Relaxed surfaces of Cs2KCrF6 (Fm-3m)

Miller indices refer to the conventional cell with roughly a = 9.0 Å. A slab's termination, or an adsorbate's site, needn't be the most stable one. Unless it was free, the lattice is the bulk crystal's, which may come from another functional.

A (111) slab (4 Cr, 8 Cs, 24 F and 4 K atoms, net moment 12 μB), relaxed in r2SCAN+U:
40
Lattice="6.3597 0 0 0 11.0153 0 0 0 26.7653" pbc="T T F"
K 0 3.655 8.334
F 1.811 4.645 9.593
F 4.548 4.645 9.593
F 3.18 7.019 9.62
Cs 0 7.586 9.567
F 0 1.649 9.724
Cs 3.18 1.629 9.703
F 1.359 10.289 9.759
F 5.001 10.289 9.759
Cr 3.18 5.464 10.687
Cr 0 0.051 10.833
F 3.18 3.886 11.83
F 1.809 6.241 11.808
F 4.551 6.241 11.808
F 0 9.491 11.944
F 1.364 0.854 11.952
F 4.996 0.854 11.952
Cs 3.18 9.149 11.95
Cs 0 3.68 12.173
K 0 7.324 13.313
K 3.18 1.855 13.452
Cs 3.18 5.499 14.593
Cs 0 0.03 14.815
F 1.816 8.326 14.813
F 4.543 8.326 14.813
F 3.18 10.703 14.822
F 0 5.293 14.935
F 1.371 2.938 14.958
F 4.989 2.938 14.958
Cr 3.18 9.129 15.933
Cr 0 3.715 16.079
F 3.18 7.53 17.042
F 1.821 9.905 17.006
F 4.539 9.905 17.006
F 0 2.16 17.145
Cs 0 7.55 17.063
Cs 3.18 1.594 17.198
F 1.368 4.534 17.172
F 4.991 4.534 17.172
K 3.18 5.524 18.431

A (110) slab (4 Cr, 8 Cs, 24 F and 4 K atoms, net moment 12 μB), relaxed in r2SCAN+U:
40
Lattice="6.3597 0 0 0 8.9939 0 0 0 28.6398" pbc="T T F"
F 1.4 0 8.397
F 4.96 0 8.397
K 0 4.497 9.534
Cr 0 0 9.649
Cs 3.18 2 9.551
Cs 3.18 6.994 9.551
F 0 1.948 9.701
F 0 7.046 9.701
F 1.368 0 11.055
F 4.991 0 11.055
F 1.835 4.497 11.226
F 4.524 4.497 11.226
F 3.18 2.574 12.63
Cr 3.18 4.497 12.609
F 3.18 6.42 12.63
Cs 0 2.222 12.748
Cs 0 6.772 12.748
K 3.18 0 12.855
F 1.82 4.497 13.968
F 4.54 4.497 13.968
F 1.36 0 14.672
F 5 0 14.672
K 0 4.497 15.785
Cs 3.18 2.275 15.892
Cs 3.18 6.719 15.892
Cr 0 0 16.031
F 0 1.923 16.009
F 0 7.071 16.009
F 1.344 0 17.413
F 5.015 0 17.413
F 1.811 4.497 17.584
F 4.548 4.497 17.584
F 3.18 2.549 18.939
F 3.18 6.445 18.939
Cr 3.18 4.497 18.99
K 3.18 0 19.106
Cs 0 2.497 19.089
Cs 0 6.497 19.089
F 1.78 4.497 20.243
F 4.58 4.497 20.243

A (310) slab (8 Cr, 16 Cs, 48 F and 8 K atoms, net moment 24 μB), relaxed in r2SCAN+U:
80
Lattice="8.9939 0 0 0 14.2206 0 0 0 27.551" pbc="T T F"
F 0 6.676 8.305
F 4.497 13.661 8.523
K 4.497 8.847 8.72
F 1.897 8.449 8.847
F 7.097 8.449 8.847
Cs 2.43 1.506 8.945
Cs 6.563 1.506 8.945
Cr 0 8.405 8.992
F 4.497 3.567 9.275
F 0 10.249 9.424
F 0 3.354 9.748
F 4.497 11.086 9.711
Cs 2.234 5.57 10.132
Cs 6.76 5.57 10.132
K 0 12.665 10.218
F 2.562 12.949 10.316
Cr 4.497 12.91 10.266
F 6.432 12.949 10.316
F 0 7.874 10.753
F 4.497 0.501 10.959
F 0 0.955 10.952
F 4.497 7.739 11.129
Cr 0 2.788 11.575
F 1.924 2.794 11.598
F 7.07 2.794 11.598
Cs 2.281 10.013 11.64
Cs 6.713 10.013 11.64
K 4.497 2.907 11.724
F 4.497 12.266 12.095
F 0 4.624 12.162
F 4.497 5.329 12.398
F 0 11.936 12.728
F 2.574 7.14 12.982
F 6.42 7.14 12.982
Cr 4.497 7.152 12.981
K 0 7.063 13.105
Cs 2.249 14.213 13.104
Cs 6.745 14.213 13.104
F 0 2.192 13.402
F 4.497 8.977 13.587
F 0 9.51 13.964
F 4.497 2.074 14.149
Cs 2.248 4.273 14.447
Cs 6.746 4.273 14.447
K 4.497 11.424 14.446
Cr 0 11.335 14.57
F 1.923 11.347 14.569
F 7.071 11.347 14.569
F 4.497 6.551 14.823
F 0 13.158 15.153
F 4.497 13.863 15.389
F 0 6.221 15.456
K 0 1.359 15.827
Cs 2.216 8.474 15.911
Cs 6.778 8.474 15.911
F 2.573 1.473 15.953
Cr 4.497 1.479 15.976
F 6.421 1.473 15.953
F 0 10.748 16.422
F 4.497 3.311 16.599
F 0 3.765 16.592
F 4.497 10.613 16.798
F 1.935 5.537 17.235
F 7.059 5.537 17.235
Cr 0 5.576 17.285
K 4.497 5.822 17.333
Cs 2.263 12.916 17.419
Cs 6.73 12.916 17.419
F 4.497 0.912 17.803
F 0 7.401 17.84
F 4.497 8.238 18.127
F 0 0.699 18.276
Cs 2.067 2.76 18.606
Cs 6.927 2.76 18.606
Cr 4.497 10.082 18.559
F 2.6 10.037 18.704
F 6.394 10.037 18.704
K 0 9.64 18.831
F 0 4.826 19.028
F 4.497 11.811 19.246

A (100) slab (3 Cr, 6 Cs, 18 F and 3 K atoms, net moment 9 μB), relaxed in r2SCAN+U:
30
Lattice="6.3597 0 0 0 6.3597 0 0 0 29.8709" pbc="T T F"
Cs 3.18 0 8.465
F 3.18 3.18 8.513
F 1.847 1.773 10.438
F 4.512 1.773 10.438
Cr 3.18 3.18 10.406
F 1.847 4.587 10.438
F 4.512 4.587 10.438
K 0 0 10.512
F 3.18 3.18 12.347
Cs 0 3.18 12.623
Cs 3.18 0 12.732
F 0 0 13.012
Cr 0 0 14.935
F 1.358 1.359 14.935
F 5.001 1.359 14.935
K 3.18 3.18 14.935
F 1.358 5.001 14.935
F 5.001 5.001 14.935
F 0 0 16.859
Cs 3.18 0 17.138
Cs 0 3.18 17.248
F 3.18 3.18 17.524
K 0 0 19.359
F 1.847 1.773 19.433
F 4.512 1.773 19.433
F 1.847 4.587 19.433
F 4.512 4.587 19.433
Cr 3.18 3.18 19.465
Cs 3.18 0 21.406
F 3.18 3.18 21.358

A (210) slab (6 Cr, 12 Cs, 36 F and 6 K atoms, net moment 18 μB), relaxed in r2SCAN+U with the first 24 atoms held:
60
Lattice="8.9939 0 0 -4.497 10.0555 0 0 0 29.0162" pbc="T T F"
F 0 8.905 12.212
F 4.497 5.743 12.782
Cs 2.248 1.006 12.927
Cs 6.745 1.006 12.927
F 0 6.324 13.072
F 4.497 3.162 13.642
F -1.924 8.044 13.933
Cr 0 8.044 13.933
F 1.924 8.044 13.933
K 4.497 8.044 13.933
F 0 2.871 14.223
F 0 9.765 14.793
Cs -2.248 5.028 14.938
Cs 2.248 5.028 14.938
F 0 0.291 15.084
F 0 7.184 15.653
Cr 0 2.011 15.944
F 1.924 2.011 15.944
K 4.497 2.011 15.944
F 7.07 2.011 15.944
F 4.497 6.894 16.234
F 0 3.732 16.804
Cs -2.248 9.05 16.949
Cs 2.248 9.05 16.949
F 0 1.094 8.352
Cs 2.044 3.114 9.087
Cs 6.95 3.114 9.087
F 4.497 8.41 9.168
F 0 5.098 9.661
Cr 0 0.065 9.949
F 1.952 0.098 9.993
F 7.042 0.098 9.993
K 0 10.047 9.969
F 4.497 4.848 10.191
Cs -2.368 7.02 10.834
Cs 2.368 7.02 10.834
F 0 1.779 10.9
F 4.497 2.297 11.011
F 4.497 9.227 11.681
F 2.577 4.018 11.915
Cr 4.497 4.018 11.915
F 6.416 4.018 11.915
K 0 4.089 11.987
F 4.497 4.274 17.044
F 0 1.171 17.708
F -2.558 5.969 17.884
F 2.558 5.969 17.884
Cr 4.497 6.006 17.943
K 0 6.153 17.996
F 4.497 0.937 18.165
F 4.497 7.742 18.723
Cs 2.402 3.113 18.955
Cs 6.592 3.113 18.955
F 0 8.441 19.13
F 4.497 5.06 19.576
Cr 4.497 0.142 19.83
F 2.6 0.1 19.946
F 6.394 0.1 19.946
K 4.497 9.795 20.001
F 4.497 1.763 20.736

A (100) slab (3 Cr, 6 Cs, 18 F and 3 K atoms, net moment 9 μB), relaxed in r2SCAN+U with the first 10 atoms held:
30
Lattice="6.3597 0 0 0 6.3597 0 0 0 27.9474" pbc="T T F"
Cr 0 0 12.687
F 1.36 1.36 12.687
F 5 1.36 12.687
K 3.18 3.18 12.687
F 1.36 5 12.687
F 5 5 12.687
F 0 0 14.61
Cs 3.18 0 14.935
Cs 0 3.18 14.935
F 3.18 3.18 15.26
K 0 0 8.013
F 1.848 1.848 8.223
F 4.511 1.848 8.223
F 1.848 4.511 8.223
F 4.511 4.511 8.223
Cr 3.18 3.18 8.355
F 3.18 3.18 10.198
Cs 3.18 0 10.408
Cs 0 3.18 10.408
F 0 0 10.746
K 0 0 17.204
F 1.821 1.821 17.192
F 4.539 1.821 17.192
Cr 3.18 3.18 17.193
F 1.821 4.539 17.192
F 4.539 4.539 17.192
F 3.18 3.18 19.113
Cs 3.18 0 19.353
Cs 0 3.18 19.353
F 0 0 19.695
